Relaxed crystal structures

RaBaZr2O6 (P4/mmm), relaxed in r2SCAN:
{"group": "P4/mmm", "cell": {"a": 4.225, "c": 8.451}, "sites": [["Ra", "1a", 0, 0, 0], ["Ba", "1b", 0, 0, 0.5], ["Zr", "2h", 0.5, 0.5, 0.2523], ["O", "1c", 0.5, 0.5, 0], ["O", "1d", 0.5, 0.5, 0.5], ["O", "4i", 0, 0.5, 0.254]]}

RaBaPbO4 (P4/mmm), relaxed in r2SCAN:
{"group": "P4/mmm", "cell": {"a": 4.353, "c": 13.484}, "sites": [["Pb", "1a", 0, 0, 0], ["Pb", "1d", 0.5, 0.5, 0.5], ["Ra", "2h", 0.5, 0.5, 0.1462], ["Ba", "2g", 0, 0, 0.3576], ["O", "2f", 0, 0.5, 0], ["O", "2e", 0, 0.5, 0.5], ["O", "2g", 0, 0, 0.1618], ["O", "2h", 0.5, 0.5, 0.3414]]}

KBaPaO4 (P4/mmm), relaxed in r2SCAN:
{"group": "P4/mmm", "cell": {"a": 4.412, "c": 13.449}, "sites": [["Pa", "1a", 0, 0, 0], ["Pa", "1d", 0.5, 0.5, 0.5], ["K", "2h", 0.5, 0.5, 0.1392], ["Ba", "2g", 0, 0, 0.3365], ["O", "2f", 0, 0.5, 0], ["O", "2e", 0, 0.5, 0.5], ["O", "2g", 0, 0, 0.1597], ["O", "2h", 0.5, 0.5, 0.3448]]}

Ra3Ba2Zr3O11 (P4/mmm), relaxed in r2SCAN:
{"group": "P4/mmm", "cell": {"a": 4.228, "c": 17.958}, "sites": [["Zr", "1a", 0, 0, 0], ["Zr", "2h", 0.5, 0.5, 0.3798], ["Ra", "2h", 0.5, 0.5, 0.1134], ["Ra", "1b", 0, 0, 0.5], ["Ba", "2g", 0, 0, 0.2713], ["O", "2f", 0, 0.5, 0], ["O", "2g", 0, 0, 0.1186], ["O", "2h", 0.5, 0.5, 0.2646], ["O", "4i", 0, 0.5, 0.3799], ["O", "1d", 0.5, 0.5, 0.5]]}

Cs3Ba2Pa3O11 (P4/mmm), relaxed in r2SCAN:
{"group": "P4/mmm", "cell": {"a": 4.456, "c": 18.338}, "sites": [["Pa", "1a", 0, 0, 0], ["Pa", "2h", 0.5, 0.5, 0.3786], ["Cs", "2h", 0.5, 0.5, 0.112], ["Cs", "1b", 0, 0, 0.5], ["Ba", "2g", 0, 0, 0.2549], ["O", "2f", 0, 0.5, 0], ["O", "2g", 0, 0, 0.1184], ["O", "2h", 0.5, 0.5, 0.268], ["O", "4i", 0, 0.5, 0.3708], ["O", "1d", 0.5, 0.5, 0.5]]}

Ba2ScPaO6 (P4/mmm), relaxed in r2SCAN:
{"group": "P4/mmm", "cell": {"a": 6.022, "c": 4.36}, "sites": [["Pa", "1a", 0, 0, 0], ["Sc", "1c", 0.5, 0.5, 0], ["Ba", "2e", 0, 0.5, 0.5], ["O", "1b", 0, 0, 0.5], ["O", "1d", 0.5, 0.5, 0.5], ["O", "4j", 0.2509, 0.2509, 0]]}

Ba2LuCuO4 (P4/mmm), relaxed in r2SCAN:
{"group": "P4/mmm", "cell": {"a": 4.277, "c": 8.065}, "sites": [["Lu", "1a", 0, 0, 0], ["Cu", "1b", 0, 0, 0.5], ["Ba", "2h", 0.5, 0.5, 0.2299], ["O", "2f", 0, 0.5, 0], ["O", "2g", 0, 0, 0.2793]]}

Ba2HgCdO4 (P4/mmm), relaxed in r2SCAN:
{"group": "P4/mmm", "cell": {"a": 4.259, "c": 9.135}, "sites": [["Cd", "1a", 0, 0, 0], ["Hg", "1b", 0, 0, 0.5], ["Ba", "2h", 0.5, 0.5, 0.1936], ["O", "2f", 0, 0.5, 0], ["O", "2g", 0, 0, 0.2839]]}

Ra3Ba2Zr3O11 (P4/mmm), relaxed in PBEsol:
{"group": "P4/mmm", "cell": {"a": 4.202, "c": 17.774}, "sites": [["Zr", "1a", 0, 0, 0], ["Zr", "2h", 0.5, 0.5, 0.3794], ["Ra", "2h", 0.5, 0.5, 0.113], ["Ra", "1b", 0, 0, 0.5], ["Ba", "2g", 0, 0, 0.2712], ["O", "2f", 0, 0.5, 0], ["O", "2g", 0, 0, 0.1194], ["O", "2h", 0.5, 0.5, 0.2634], ["O", "4i", 0, 0.5, 0.3797], ["O", "1d", 0.5, 0.5, 0.5]]}

Ra3Ba2Zr3O11 (P4mm), relaxed in r2SCAN:
{"group": "P4mm", "cell": {"a": 4.228, "c": 17.94}, "sites": [["Zr", "1a", 0, 0, 0], ["O", "2c", 0.5, 0, 0], ["Ba", "1b", 0.5, 0.5, 0.1093], ["O", "1a", 0, 0, 0.1173], ["O", "1b", 0.5, 0.5, 0.2557], ["Ba", "1a", 0, 0, 0.2643], ["Zr", "1b", 0.5, 0.5, 0.3716], ["O", "2c", 0.5, 0, 0.3721], ["O", "1b", 0.5, 0.5, 0.4919], ["Ra", "1a", 0, 0, 0.492], ["Zr", "1b", 0.5, 0.5, 0.6119], ["O", "2c", 0.5, 0, 0.6113], ["Ra", "1a", 0, 0, 0.7246], ["O", "1b", 0.5, 0.5, 0.7286], ["Ra", "1b", 0.5, 0.5, 0.885], ["O", "1a", 0, 0, 0.8816]]}
